Relaxed structures: Fm-3m LaTe(100) on P42/mnm MgF2(100)

2 cells of LaTe(100) on 3 of MgF2(100), with [011] along [010]; the film is strained by +0.3% and −0.7% in the plane and +0.3% along its normal. The learned potential PET-MAD placed the film on the substrate, for up to three pairs of terminations. DFT then relaxed up to 6 Å on each side of the interface, with the rest of the substrate held and the rest of the film rigid, and the same atoms of each slab alone.

The interface (48 F, 8 La, 24 Mg and 8 Te atoms), relaxed in r2SCAN+rVV10:
88
Lattice="0 4.5863 0 -9.08 0 0 0 0 44.8" pbc="T T F"
F -6.054 1.638 7.29
F -3.028 1.638 7.29
F -0.001 1.638 7.29
Mg -7.567 2.237 8.272
Mg -4.541 2.237 8.272
Mg -1.514 2.237 8.272
F -6.054 3.308 9.119
F -3.027 3.308 9.119
F 0 3.308 9.119
F -7.567 0.953 9.732
F -4.541 0.953 9.732
F -1.514 0.953 9.732
Mg -6.054 0.003 10.61
Mg -3.027 0.003 10.61
Mg -0.001 0.003 10.61
F -7.567 3.659 11.498
F -4.54 3.659 11.498
F -1.514 3.659 11.498
F -6.053 1.375 12.019
F -3.027 1.375 12.019
F 0 1.375 12.019
Mg -7.567 2.293 12.92
Mg -4.54 2.293 12.92
Mg -1.513 2.293 12.92
F -6.053 3.198 13.825
F -3.027 3.198 13.825
F 0 3.198 13.825
F -7.567 0.905 14.308
F -4.54 0.905 14.308
F -1.513 0.905 14.308
Mg -6.053 0 15.213
Mg -3.027 0 15.213
Mg 0 0 15.213
F -7.567 3.682 16.118
F -4.54 3.682 16.118
F -1.513 3.682 16.118
F -6.053 1.388 16.601
F -3.027 1.388 16.601
F 0 1.388 16.601
Mg -7.567 2.293 17.506
Mg -4.54 2.293 17.506
Mg -1.513 2.293 17.506
F -6.053 3.198 18.411
F -3.027 3.198 18.411
F 0 3.198 18.411
F -7.567 0.905 18.895
F -4.54 0.905 18.895
F -1.513 0.905 18.895
Mg -6.053 0 19.799
Mg -3.027 0 19.799
Mg 0 0 19.799
F -7.577 3.654 20.668
F -4.529 3.654 20.669
F -1.513 3.656 20.711
F -6.053 1.33 21.248
F -3.005 1.36 21.25
F -0.021 1.36 21.249
Mg -7.593 2.31 22.089
Mg -4.512 2.31 22.091
Mg -1.513 2.305 22.187
F -6.052 3.28 22.829
F -9.073 3.285 23.002
F -3.032 3.284 23.006
F -7.593 1.03 23.585
F -4.512 1.029 23.587
F -1.512 1.002 23.714
Mg -6.053 0.009 24.207
Mg -9.032 4.551 24.536
Mg -3.071 4.55 24.542
F -7.396 3.651 25.189
F -4.711 3.652 25.194
F -1.509 3.671 25.345
Te -8.352 1.185 27.378
Te -3.724 1.186 27.376
La -6.038 3.445 27.539
La -1.498 3.466 27.859
La -8.324 1.157 30.734
La -3.748 1.157 30.733
Te -6.036 3.452 30.749
Te -1.496 3.451 30.944
Te -8.304 1.171 33.926
Te -3.764 1.171 33.926
La -6.035 3.463 34.083
La -1.495 3.463 34.083
La -8.297 1.168 37.003
La -3.757 1.168 37.003
Te -6.027 3.46 37.418
Te -1.487 3.46 37.418

The strained slab of Fm-3m LaTe(100) alone (8 La and 8 Te atoms), relaxed in r2SCAN+rVV10:
16
Lattice="0 4.5863 0 -9.08 0 0 0 0 24" pbc="T T F"
Te -8.276 1.204 6.954
Te -3.736 1.204 6.954
La -6.006 3.498 7.419
La -1.466 3.498 7.421
La -8.277 1.21 10.303
La -3.74 1.21 10.303
Te -6.009 3.503 10.504
Te -1.469 3.503 10.505
Te -8.278 1.218 13.545
Te -3.738 1.218 13.545
La -6.009 3.511 13.702
La -1.469 3.511 13.702
La -8.271 1.216 16.622
La -3.731 1.216 16.622
Te -6.001 3.507 17.037
Te -1.461 3.507 17.037
